Relaxed crystal structures

LiHf2ZrN4 (P4/mmm), relaxed in r2SCAN:
{"group": "P4/mmm", "cell": {"a": 4.472, "c": 4.469}, "sites": [["Li", "1a", 0, 0, 0], ["Zr", "1c", 0.5, 0.5, 0], ["Hf", "2e", 0, 0.5, 0.5], ["N", "1b", 0, 0, 0.5], ["N", "1d", 0.5, 0.5, 0.5], ["N", "2f", 0, 0.5, 0]]}

MgHf2ZrN4 (P4/mmm), relaxed in r2SCAN:
{"group": "P4/mmm", "cell": {"a": 4.506, "c": 4.497}, "sites": [["Mg", "1a", 0, 0, 0], ["Zr", "1c", 0.5, 0.5, 0], ["Hf", "2e", 0, 0.5, 0.5], ["N", "1b", 0, 0, 0.5], ["N", "1d", 0.5, 0.5, 0.5], ["N", "2f", 0, 0.5, 0]]}

Li2MgHf6Zr3N12 (P-3m1), relaxed in r2SCAN:
{"group": "P-3m1", "cell": {"a": 6.341, "c": 7.762}, "sites": [["Mg", "1a", 0, 0, 0], ["Zr", "3e", 0.5, 0, 0], ["Li", "2d", "1/3", "2/3", 0.3352], ["Hf", "6i", 0.8321, 0.1679, 0.3355], ["N", "1b", 0, 0, 0.5], ["N", "3f", 0.5, 0, 0.5], ["N", "2d", "1/3", "2/3", 0.8268], ["N", "6i", 0.8373, 0.1627, 0.8329]]}

MgHfZrN3 (Imm2), relaxed in r2SCAN:
{"group": "Imm2", "cell": {"a": 3.187, "b": 4.469, "c": 9.611}, "sites": [["Mg", "2a", 0, 0, 0], ["Hf", "2a", 0, 0, 0.3376], ["Zr", "2a", 0, 0, 0.6639], ["N", "2b", 0, 0.5, 0.9973], ["N", "2b", 0, 0.5, 0.3348], ["N", "2b", 0, 0.5, 0.6705]]}

Li3MgHf8Zr4N16 (I4/mmm), relaxed in r2SCAN:
{"group": "I4/mmm", "cell": {"a": 8.96, "c": 8.958}, "sites": [["Mg", "2a", 0, 0, 0], ["Li", "2b", 0, 0, 0.5], ["Li", "4c", 0, 0.5, 0], ["Zr", "8h", 0.2512, 0.2512, 0], ["Hf", "16n", 0, 0.2515, 0.2517], ["N", "4e", 0, 0, 0.2462], ["N", "8i", 0.2457, 0, 0], ["N", "8j", 0.2498, 0.5, 0], ["N", "4d", 0, 0.5, 0.25], ["N", "8f", 0.25, 0.25, 0.25]]}

Li3MgHf8Zr4N16 (I4/mmm), relaxed in PBEsol:
{"group": "I4/mmm", "cell": {"a": 8.915, "c": 8.912}, "sites": [["Mg", "2a", 0, 0, 0], ["Li", "2b", 0, 0, 0.5], ["Li", "4c", 0, 0.5, 0], ["Zr", "8h", 0.2512, 0.2512, 0], ["Hf", "16n", 0, 0.2514, 0.2517], ["N", "4e", 0, 0, 0.2468], ["N", "8i", 0.2463, 0, 0], ["N", "8j", 0.2498, 0.5, 0], ["N", "4d", 0, 0.5, 0.25], ["N", "8f", 0.25, 0.25, 0.25]]}

Li3CaHf8Zr4N16 (I4/mmm), relaxed in r2SCAN:
{"group": "I4/mmm", "cell": {"a": 9.004, "c": 9}, "sites": [["Ca", "2a", 0, 0, 0], ["Li", "2b", 0, 0, 0.5], ["Li", "4c", 0, 0.5, 0], ["Zr", "8h", 0.2524, 0.2524, 0], ["Hf", "16n", 0, 0.2528, 0.2531], ["N", "4e", 0, 0, 0.2558], ["N", "8i", 0.2554, 0, 0], ["N", "8j", 0.2498, 0.5, 0], ["N", "4d", 0, 0.5, 0.25], ["N", "8f", 0.25, 0.25, 0.25]]}

Li3MgHf8Zr4N16 (P4/mmm), relaxed in r2SCAN:
{"group": "P4/mmm", "cell": {"a": 6.336, "c": 9}, "sites": [["Mg", "1a", 0, 0, 0], ["Li", "1c", 0.5, 0.5, 0], ["Li", "2e", 0, 0.5, 0.5], ["Zr", "2f", 0, 0.5, 0], ["Zr", "1b", 0, 0, 0.5], ["Zr", "1d", 0.5, 0.5, 0.5], ["Hf", "8r", 0.2512, 0.2512, 0.2553], ["N", "4j", 0.2457, 0.2457, 0], ["N", "4k", 0.2499, 0.2499, 0.5], ["N", "2g", 0, 0, 0.2505], ["N", "2h", 0.5, 0.5, 0.2519], ["N", "4i", 0, 0.5, 0.2455]]}

Li3MgHf8Zr4N16 (C2/m), relaxed in r2SCAN:
{"group": "C2/m", "cell": {"a": 10.976, "b": 6.336, "c": 10.971, "beta": 109.48}, "sites": [["Mg", "2a", 0, 0, 0], ["Li", "4i", 0.7505, 0, 0.2519], ["Li", "2d", 0, 0.5, 0.5], ["Zr", "2b", 0, 0.5, 0], ["Zr", "4e", 0.25, 0.25, 0], ["Zr", "2c", 0, 0, 0.5], ["Hf", "4i", 0.2524, 0, 0.2528], ["Hf", "8j", 0.0002, 0.252, 0.2529], ["Hf", "4f", 0.25, 0.25, 0.5], ["N", "4i", 0.8789, 0, 0.1252], ["N", "4i", 0.3767, 0, 0.1294], ["N", "8j", 0.1229, 0.2445, 0.1247], ["N", "4i", 0.6256, 0, 0.3752], ["N", "4i", 0.1266, 0, 0.3755], ["N", "8j", 0.8737, 0.251, 0.3739]]}

Li3MgHf8Zr4N16 (Fmm2), relaxed in r2SCAN:
{"group": "Fmm2", "cell": {"a": 8.858, "b": 12.788, "c": 12.927}, "sites": [["Li", "4a", 0, 0, 0], ["Li", "8c", 0, 0.2492, 0.0008], ["Mg", "4a", 0, 0, 0.499], ["Hf", "4a", 0, 0, 0.2474], ["Hf", "4a", 0, 0, 0.7495], ["Hf", "8c", 0, 0.2499, 0.2486], ["Hf", "16e", 0.2483, 0.1262, 0.1168], ["Zr", "16e", 0.2483, 0.1266, 0.8803], ["N", "8b", 0.25, 0.25, 0.0018], ["N", "8b", 0.25, 0.25, 0.2459], ["N", "8c", 0, 0.1224, 0.3664], ["N", "8c", 0, 0.1228, 0.6298], ["N", "8c", 0, 0.1247, 0.1322], ["N", "8c", 0, 0.1246, 0.8636], ["N", "8d", 0.246, 0, 0.5017], ["N", "8d", 0.2499, 0, 0.2461]]}
